Relaxed surfaces of Sn3O4 (P21/c)

Miller indices refer to the conventional cell with roughly a = 8.0 Å, b = 4.9 Å, c = 5.8 Å, beta = 94.6°. A slab's termination, or an adsorbate's site, needn't be the most stable one. Unless it was free, the lattice is the bulk crystal's, which may come from another functional.

A (100) slab (24 O and 18 Sn atoms), relaxed in r2SCAN+rVV10 with the first 14 atoms held:
42
Lattice="4.8433 0 0 0 5.7505 0 0 0 35.7996" pbc="T T F"
Sn 4.835 0.52 15.252
Sn 2.43 3.395 15.252
O 1.549 1.641 16.024
O 0.873 4.516 16.024
O 3.887 0.273 17.117
O 3.378 3.148 17.117
Sn 2.422 1.498 17.9
Sn 0 4.373 17.9
O 0.956 2.722 18.683
O 1.465 5.597 18.683
O 3.294 1.354 19.776
O 3.97 4.23 19.776
Sn 0.009 2.475 20.547
Sn 2.413 5.35 20.547
Sn 4.833 1.192 7.136
Sn 2.432 4.067 7.136
O 1.555 2.306 7.911
O 0.867 5.182 7.911
O 3.887 0.948 8.994
O 3.377 3.823 8.994
Sn 2.422 2.172 9.782
Sn 0 5.047 9.782
O 1.464 0.522 10.568
O 0.957 3.398 10.568
O 3.298 2.029 11.656
O 3.967 4.904 11.656
Sn 2.413 0.277 12.43
Sn 0.008 3.152 12.43
Sn 2.43 2.718 23.369
Sn 4.835 5.594 23.369
O 1.546 0.967 24.144
O 0.876 3.842 24.144
O 3.379 2.473 25.231
O 3.886 5.348 25.231
Sn 2.422 0.823 26.017
Sn 0 3.699 26.017
O 0.956 2.047 26.806
O 1.466 4.922 26.806
O 3.288 0.689 27.889
O 3.976 3.564 27.889
Sn 0.01 1.804 28.664
Sn 2.411 4.679 28.664
